Relaxed structures from a DFT study of an ordered monolayer of the amine C4H11N (R-NH2 → RNH2*, R = butyl) on bare α-Al2O3(0001)

They can include metastable forms, forms that only their symmetry keeps from distorting, and reference structures, such as a clean host or a free molecule. Many lattices were held, and may come from another functional. Learned potentials proposed many of the starting structures, and made any amorphous part.

A free molecule (4 C, 11 H and 1 N atoms), relaxed in rev-vdW-DF2:
16
pbc="F F F"
N 0.454 -0.27 -2.617
C -0.43 -0.008 -1.473
C 0.338 -0.124 -0.161
C -0.538 0.101 1.071
C 0.243 -0.003 2.38
H 1.202 0.427 -2.655
H -0.058 -0.203 -3.499
H -1.235 -0.763 -1.492
H -0.927 0.986 -1.512
H 0.81 -1.121 -0.114
H 1.164 0.613 -0.161
H -1.361 -0.637 1.07
H -1.017 1.095 1.003
H 0.706 -0.997 2.487
H 1.053 0.742 2.418
H -0.403 0.162 3.254

A slab (8 Al, 4 C, 11 H, 1 N and 12 O atoms), relaxed in rev-vdW-DF2 with the first 5 atoms held:
36
Lattice="4.4914 -1.5559 0 -0.8983 4.6676 0 0 0 36" pbc="T T F"
Al 0.001 0 1
O 2.917 -0.966 1.137
O 1.299 1.069 1.137
O 3.871 1.453 1.137
Al 0.899 2.593 2.002
Al 2.696 0.52 2.306
O -0.216 1.621 3.299
O 2.301 2.116 3.294
O 0.615 4.045 3.301
Al 0.001 0.001 4.193
Al 0.9 2.594 4.629
O 1.128 0.975 5.508
O 3.867 1.663 5.513
O 2.205 3.586 5.514
Al 2.707 0.517 6.506
Al 0.009 0.003 6.783
O 1.541 -0.408 7.645
O 4.108 -0.034 7.672
O 2.509 2.013 7.77
Al 0.907 2.601 8.027
H -0.602 3.23 9.642
H 1.983 0.186 9.938
N 0.344 2.924 9.95
H 0.228 2.09 10.534
C 1.969 -0.663 10.645
H 3.019 -0.994 10.752
H 0.353 0.043 11.904
C 1.403 -0.29 12.013
H 2.212 1.71 12.083
C 2.216 0.798 12.707
H 0.473 3.482 12.663
H 3.272 0.475 12.757
C 1.723 1.124 14.116
H 0.669 1.448 14.106
H 2.317 1.93 14.577
H 1.789 0.24 14.772

A slab (8 Al, 4 C, 11 H, 1 N and 12 O atoms), relaxed in rev-vdW-DF2 with the first 5 atoms held:
36
Lattice="4.4914 -1.5559 0 -0.8983 4.6676 0 0 0 36" pbc="T T F"
Al 0.001 0 1
O 2.917 -0.966 1.137
O 1.299 1.069 1.137
O 3.871 1.453 1.137
Al 0.899 2.593 2.002
Al 2.696 0.519 2.307
O -0.216 1.621 3.299
O 2.301 2.115 3.297
O 0.614 4.045 3.299
Al 0.001 0.001 4.194
Al 0.9 2.593 4.627
O 1.123 0.97 5.509
O -0.619 3.218 5.513
O 2.199 3.592 5.513
Al 2.7 0.519 6.507
Al 0.003 0 6.785
O 1.527 -0.405 7.678
O 4.096 -0.037 7.681
O 2.493 2.004 7.72
Al 0.904 2.59 8.009
H 3.126 0.996 9.84
H 0.603 3.915 9.911
N 0.672 2.891 10.017
H 4.035 -0.329 10.571
C 3.92 0.77 10.58
H 1.49 2.678 10.596
H 1.497 0.782 11.978
C 3.602 1.277 11.986
H 3.448 2.375 11.959
H 2.541 -0.486 12.61
C 2.384 0.608 12.613
H -0.017 2.671 12.647
C 2.103 1.076 14.039
H 1.934 2.165 14.078
H 1.212 0.583 14.461
H 2.955 0.853 14.703

A slab (8 Al, 4 C, 11 H, 1 N and 12 O atoms), relaxed in rev-vdW-DF2 with the first 5 atoms held:
36
Lattice="4.4914 -1.5559 0 -0.8983 4.6676 0 0 0 36" pbc="T T F"
Al 0.001 0 1
O 2.917 -0.966 1.137
O 1.299 1.069 1.137
O 3.871 1.453 1.137
Al 0.899 2.593 2.002
Al 2.696 0.519 2.306
O -0.216 1.62 3.298
O 2.299 2.114 3.299
O 0.613 4.046 3.296
Al 0.001 0.001 4.194
Al 0.9 2.594 4.629
O 3.092 -1.066 5.508
O 1.116 0.964 5.513
O -0.614 3.22 5.513
Al 2.692 0.521 6.506
Al 4.489 -1.553 6.785
O 1.507 -0.404 7.727
O 4.077 -0.033 7.687
O 2.469 2.009 7.664
Al 0.896 2.595 8.024
H 2.239 0.673 9.687
H 0.033 1.565 9.981
N 0.859 2.18 10.042
H 2.905 2.121 10.449
C 2.052 1.419 10.483
H 0.641 2.958 10.67
H 1.063 0.077 11.867
C 1.92 0.783 11.866
H 2.824 0.168 12.053
H 0.815 2.348 12.89
C 1.748 1.768 13.025
H 2.572 2.507 12.992
C 1.723 1.084 14.391
H 0.889 0.366 14.461
H 2.657 0.523 14.569
H 1.607 1.811 15.21

A slab (24 Al, 8 C, 22 H, 2 N and 36 O atoms), relaxed in rev-vdW-DF2 with the first 15 atoms held:
92
Lattice="1.7966 12.4468 0 -4.4914 1.5559 0 0 0 36" pbc="T T F"
Al -4.49 1.556 1
Al -0.897 4.668 1
Al -1.796 9.335 1
O -1.574 0.59 1.137
O -3.192 2.625 1.137
O -0.621 3.009 1.137
O -2.472 5.258 1.137
O 0.401 5.737 1.137
O -1.519 7.677 1.137
O 1.121 8.369 1.137
O -0.498 10.404 1.137
O -2.417 12.344 1.137
Al -3.592 4.149 2.002
Al 0.001 7.261 2.002
Al -0.897 11.929 2.002
Al -1.79 2.083 2.308
Al -2.697 6.739 2.309
Al 0.898 9.849 2.301
O -0.226 1.609 3.306
O -2.199 3.67 3.299
O -3.883 5.599 3.296
O -1.117 6.293 3.296
O -3.1 8.341 3.287
O -0.287 8.735 3.306
O -1.998 10.953 3.296
O 0.53 11.445 3.319
O -1.178 13.37 3.303
Al -4.464 1.572 4.227
Al -0.902 4.67 4.209
Al -1.82 9.319 4.197
Al -0.879 11.921 4.545
Al -0.006 7.256 4.643
Al -3.596 4.162 4.65
O -3.385 2.511 5.503
O -0.633 3.221 5.504
O -2.293 5.166 5.517
O 0.21 5.631 5.508
O -1.525 7.899 5.486
O -3.183 9.829 5.488
O -0.67 10.382 5.581
O -2.325 12.497 5.59
O 0.373 12.885 5.561
Al -2.704 6.73 6.534
Al -1.786 2.119 6.554
Al 0.896 9.813 6.575
Al -0.896 4.686 6.818
Al -1.822 9.289 6.798
Al -4.467 1.581 6.865
Al -0.906 11.903 7.264
O -0.297 8.883 7.639
O -2.939 1.123 7.689
O -0.379 1.56 7.675
O -2.027 3.58 7.69
O -3.875 5.812 7.701
O -1.293 6.199 7.742
O -2.94 8.2 7.65
O -2.196 10.82 7.719
O 0.676 11.333 7.678
Al -3.589 4.173 8.123
Al 0.011 7.258 8.118
H -3.094 10.028 9.454
H -0.882 0.675 9.785
H -2.872 2.053 9.828
N 0.682 7.854 9.906
N -3.451 4.059 10.104
H -2.513 7.816 10.214
H -2.56 4.533 10.297
H -2.534 12.5 10.312
H 0.046 8.491 10.398
H -0.497 10.92 10.383
C -3.421 2.639 10.587
H 0.309 3.029 10.597
C -0.343 0.54 10.74
H -0.284 5.443 10.698
C -3.187 8.44 10.828
C 1.462 11.508 11.123
C 0.051 10.962 11.34
H -0.879 1.119 11.521
H -2.879 2.584 11.55
C 0.238 6.019 11.49
H -2.586 8.96 11.599
H 0.078 9.95 11.785
H -0.523 6.675 11.957
H -0.52 11.595 12.038
H -2.429 12.922 12.042
H -2.91 5.995 12.104
H -0.813 3.607 12.479
C -3.687 6.637 12.556
C -0.266 4.216 13.221
H -3.167 7.236 13.326
H -1.011 4.84 13.74
H 0.167 3.524 13.96

A slab (24 Al, 8 C, 22 H, 2 N and 36 O atoms), relaxed in rev-vdW-DF2 with the first 15 atoms held:
92
Lattice="2.6948 7.7793 0 -5.3896 6.2234 0 0 0 36" pbc="T T F"
Al -0.897 4.668 1
Al -5.389 6.224 1
Al -1.796 9.335 1
O -0.621 3.009 1.137
O -2.472 5.258 1.137
O 0.401 5.737 1.137
O -4.091 7.293 1.137
O -1.519 7.677 1.137
O 1.121 8.369 1.137
O -3.37 9.925 1.137
O -0.498 10.404 1.137
O -2.417 12.344 1.137
Al 0.899 2.594 2.002
Al -3.592 4.149 2.002
Al 0.001 7.261 2.002
Al -1.794 2.078 2.307
Al -2.697 6.743 2.306
Al -3.591 11.407 2.307
O -0.227 1.615 3.313
O -2.195 3.664 3.293
O 0.608 4.057 3.317
O -3.872 5.6 3.291
O -1.107 6.282 3.296
O 1.404 6.791 3.301
O -3.084 8.337 3.308
O -0.287 8.714 3.299
O -2.013 10.958 3.292
Al -0.921 4.657 4.213
Al -5.364 6.211 4.209
Al -1.797 9.356 4.21
Al 0.004 7.265 4.543
Al -0.899 11.924 4.646
Al 0.894 2.599 4.653
O -0.631 3.233 5.519
O -2.285 5.149 5.493
O -4.295 7.178 5.491
O -1.464 7.852 5.539
O -3.173 9.827 5.5
O -0.682 10.305 5.518
O -2.418 12.551 5.503
O 0.228 5.719 5.579
O 1.231 8.231 5.595
Al -2.712 6.723 6.516
Al -1.803 2.107 6.587
Al -3.561 11.396 6.557
Al -0.918 4.652 6.836
Al -5.363 6.23 6.827
Al -1.799 9.345 6.818
Al 0.028 7.252 7.268
O -2.948 8.218 7.606
O -0.38 1.536 7.709
O -2.038 3.571 7.743
O 0.622 4.234 7.658
O -3.849 5.789 7.658
O -1.293 6.205 7.67
O 1.602 6.666 7.706
O -0.279 8.905 7.686
O -2.194 10.836 7.751
Al -4.477 8.817 8.11
Al -0.914 11.929 8.14
H -2.217 7.21 9.535
H -3.337 9.988 9.723
H -2.22 12.813 9.9
N -3.96 4.664 10.046
H -0.277 5.672 10.038
N -4.014 9.256 10.014
H -3.357 5.493 10.146
H -1.394 8.592 10.182
H 0.589 3.538 10.44
C -2.064 7.762 10.48
H 0.316 10.213 10.518
H 0.614 7.08 10.594
C -0.068 6.281 10.935
C -3.386 8.319 10.99
H -4.109 7.506 11.173
H -1.985 10.827 11.171
C -1.189 11.585 11.249
H -1.729 3.881 11.308
C -2.53 3.119 11.375
C -1.355 6.878 11.51
H 0.466 5.671 11.687
H -2.03 6.063 11.842
H 1.724 8.677 12.036
H -3.239 8.836 11.96
H -1.401 12.182 12.157
H -1.132 7.454 12.428
C 0.271 10.153 12.706
H -0.578 9.452 12.795
C -1.112 1.61 12.865
H -0.253 2.301 12.867
H -2.535 3.096 13.537
H 1.611 8.823 13.809

A slab (24 Al, 8 C, 22 H, 2 N and 36 O atoms), relaxed in rev-vdW-DF2 with the first 15 atoms held:
92
Lattice="1.7966 12.4468 0 -4.4914 1.5559 0 0 0 36" pbc="T T F"
Al -4.49 1.556 1
Al -0.897 4.668 1
Al -1.796 9.335 1
O -1.574 0.59 1.137
O -3.192 2.625 1.137
O -0.621 3.009 1.137
O -2.472 5.258 1.137
O 0.401 5.737 1.137
O -1.519 7.677 1.137
O 1.121 8.369 1.137
O -0.498 10.404 1.137
O -2.417 12.344 1.137
Al -3.592 4.149 2.002
Al 0.001 7.261 2.002
Al -0.897 11.929 2.002
Al -1.799 2.074 2.309
Al -2.695 6.737 2.304
Al 0.904 9.861 2.306
O -0.22 1.627 3.297
O -2.2 3.675 3.289
O -3.881 5.621 3.309
O -1.101 6.285 3.297
O -3.063 8.335 3.316
O -0.278 8.703 3.301
O -2.021 10.945 3.307
O 0.497 11.448 3.294
O -1.191 13.379 3.293
Al -0.006 0.005 4.201
Al -0.921 4.655 4.208
Al -1.767 9.347 4.225
Al 0.02 7.251 4.549
Al -3.602 4.149 4.646
Al -0.903 11.941 4.643
O -1.399 0.492 5.505
O -3.375 2.522 5.506
O -0.632 3.235 5.501
O -2.287 5.155 5.499
O -0.687 10.297 5.502
O -2.43 12.559 5.502
O 0.233 5.702 5.572
O -1.43 7.844 5.578
O -3.223 9.778 5.561
Al -1.806 2.07 6.532
Al 0.908 9.9 6.55
Al -2.691 6.703 6.573
Al 0.001 0.015 6.797
Al -0.919 4.632 6.822
Al -1.771 9.363 6.857
Al 0.001 7.256 7.29
O -2.98 1.152 7.699
O -0.406 1.53 7.68
O -2.034 3.55 7.714
O -3.873 5.771 7.657
O -1.286 6.174 7.698
O -2.911 8.226 7.676
O -0.245 8.924 7.697
O -2.174 10.9 7.661
O 0.68 11.364 7.703
Al -3.602 4.136 8.113
Al -0.882 11.959 8.104
H -2.91 6.61 9.724
H -0.752 4.16 9.837
H -2.01 11.106 9.941
N -3.853 4.169 10.102
H -2.484 9.036 10.102
N -1.162 11.681 10.068
H 0.004 1.816 10.233
H 0.264 10.168 10.187
H -0.294 6.592 10.264
C 0.006 3.88 10.588
H -2.993 3.979 10.631
H 1.475 12.293 10.593
H -1.452 12.533 10.555
C -3.434 6.526 10.694
C -0.164 10.926 10.864
C 0.449 6.327 11.039
C -2.955 8.952 11.098
H 1.119 8.375 11.392
C 0.905 11.849 11.433
H -2.687 6.244 11.464
H -0.484 3.706 11.567
H -0.666 10.402 11.696
H -1.906 1.306 11.772
H -2.177 8.678 11.832
H -0.092 6.274 12.004
H 1.602 11.221 12.017
C -1.428 0.5 12.363
H -4.007 3.083 12.664
H -0.427 12.52 13.003
C -0.342 1.103 13.258
H -4.402 1.888 13.917
H -0.741 1.906 13.895

A slab (16 Al, 4 C, 11 H, 1 N and 24 O atoms), relaxed in rev-vdW-DF2 with the first 10 atoms held:
56
Lattice="2.6948 7.7793 0 -4.4914 1.5559 0 0 0 36" pbc="T T F"
Al -4.49 1.556 1
Al -0.897 4.668 1
O -1.574 0.59 1.137
O -3.192 2.625 1.137
O -0.621 3.009 1.137
O -2.472 5.258 1.137
O 0.401 5.737 1.137
O -1.519 7.677 1.137
Al -3.592 4.149 2.002
Al 0.001 7.261 2.002
Al -1.793 2.079 2.305
Al -2.695 6.739 2.305
O -0.225 1.617 3.305
O -2.202 3.672 3.29
O 0.607 4.06 3.307
O -1.104 6.285 3.297
O 1.42 6.78 3.313
O -0.281 8.706 3.297
Al -4.469 1.564 4.221
Al -0.921 4.661 4.211
Al 0.892 2.601 4.649
Al 0.013 7.255 4.565
O -3.383 2.515 5.494
O -0.632 3.235 5.498
O -2.289 5.159 5.497
O 0.229 5.694 5.571
O -1.451 7.85 5.561
O 1.274 8.233 5.55
Al -1.793 2.106 6.547
Al -2.694 6.705 6.574
Al -4.469 1.586 6.842
Al -0.913 4.639 6.831
Al 0.002 7.246 7.369
O -2.949 1.14 7.683
O -0.387 1.557 7.675
O -2.049 3.561 7.684
O 0.613 4.228 7.687
O -1.298 6.173 7.7
O 1.59 6.672 7.679
Al 0.894 2.599 8.165
H -0.051 0.158 9.768
H -2.145 2.462 9.892
H -2.295 7.027 9.996
N -3.432 4.102 10.141
H 0.022 7.896 10.266
H -2.784 4.87 10.366
C -2.893 2.789 10.634
H 0.176 2.763 10.619
C -3.998 1.747 10.727
C -1.833 7.062 10.997
C -0.744 8.136 11.026
H -1.389 6.076 11.226
H -0.234 0.483 11.512
H -2.405 2.934 11.616
H 1.875 5.711 11.749
H -0.229 8.134 12.006

A slab (16 Al, 4 C, 11 H, 1 N and 24 O atoms), relaxed in rev-vdW-DF2 with the first 10 atoms held:
56
Lattice="2.6948 7.7793 0 -4.4914 1.5559 0 0 0 36" pbc="T T F"
Al -4.49 1.556 1
Al -0.897 4.668 1
O -1.574 0.59 1.137
O -3.192 2.625 1.137
O -0.621 3.009 1.137
O -2.472 5.258 1.137
O 0.401 5.737 1.137
O -1.519 7.677 1.137
Al -3.592 4.149 2.002
Al 0.001 7.261 2.002
Al -1.797 2.071 2.305
Al -2.692 6.746 2.306
O -0.208 1.617 3.296
O -2.173 3.669 3.311
O 0.618 4.039 3.296
O -1.123 6.284 3.308
O 1.392 6.783 3.29
O -0.292 8.726 3.309
Al -0.875 4.674 4.223
Al 2.672 7.773 4.212
Al -3.578 4.144 4.561
Al -0.009 7.267 4.65
O -1.391 0.484 5.501
O -2.319 5.121 5.55
O 0.214 5.629 5.501
O -1.536 7.901 5.503
O -3.366 2.584 5.564
O -0.553 3.184 5.554
Al -1.793 2.04 6.565
Al 1.804 5.215 6.555
Al -0.872 4.695 6.844
Al 2.676 7.749 6.833
Al -3.583 4.128 7.361
O -2.974 1.117 7.661
O -0.397 1.506 7.695
O -1.998 3.556 7.672
O 0.65 4.243 7.68
O -1.277 6.222 7.672
O 1.556 6.67 7.729
Al -0.001 7.274 8.161
H 0.776 4.926 9.842
H -0.79 2.711 9.908
H -1.665 4.994 10.135
N -0.309 7.451 10.117
H -1.309 7.215 10.189
H -0.226 8.461 10.297
C 0.378 5.163 10.848
C -1.087 3.077 10.904
C -1.044 4.605 10.963
H 1.516 7.015 11.036
H -2.117 2.722 11.087
C 0.473 6.663 11.113
H 1.025 4.66 11.59
H -0.429 2.629 11.67
H -1.496 4.955 11.913
H 0.117 6.901 12.132

A slab (16 Al, 4 C, 11 H, 1 N and 24 O atoms), relaxed in rev-vdW-DF2 with the first 10 atoms held:
56
Lattice="2.6948 7.7793 0 -4.4914 1.5559 0 0 0 36" pbc="T T F"
Al -4.49 1.556 1
Al -0.897 4.668 1
O -1.574 0.59 1.137
O -3.192 2.625 1.137
O -0.621 3.009 1.137
O -2.472 5.258 1.137
O 0.401 5.737 1.137
O -1.519 7.677 1.137
Al -3.592 4.149 2.002
Al 0.001 7.261 2.002
Al -1.794 2.079 2.306
Al -2.695 6.739 2.305
O -0.224 1.618 3.304
O -2.2 3.673 3.291
O 0.608 4.056 3.307
O -1.107 6.285 3.298
O 1.416 6.78 3.308
O -0.282 8.706 3.295
Al -4.472 1.561 4.211
Al -0.916 4.663 4.211
Al 0.892 2.599 4.646
Al 0.011 7.255 4.575
O -3.373 2.514 5.494
O -0.636 3.233 5.501
O -2.289 5.151 5.506
O -1.464 7.857 5.549
O 1.278 8.237 5.539
O 0.224 5.681 5.556
Al -1.789 2.104 6.544
Al -2.694 6.709 6.555
Al -4.47 1.582 6.816
Al -0.913 4.639 6.829
Al 0.009 7.248 7.462
O -0.378 1.554 7.644
O -2.953 1.146 7.688
O -2.033 3.559 7.73
O 0.622 4.231 7.667
O -1.299 6.173 7.706
O 1.601 6.669 7.677
Al 0.894 2.599 8.151
H -4.152 1.636 9.613
N 0.576 2.765 10.108
H -0.429 2.999 10.093
H -2.082 7.03 10.093
H 1.06 3.614 10.43
H -1.05 0.661 10.528
C 0.021 0.394 10.619
H -2.594 2.957 11.011
C -3.676 3.178 11.039
H 1.018 5.993 11.068
C -2.391 7.327 11.111
C -1.61 8.557 11.585
H -0.536 8.298 11.663
H -2.239 6.481 11.806
H 0.566 1.925 12.074
H -1.935 8.844 12.603
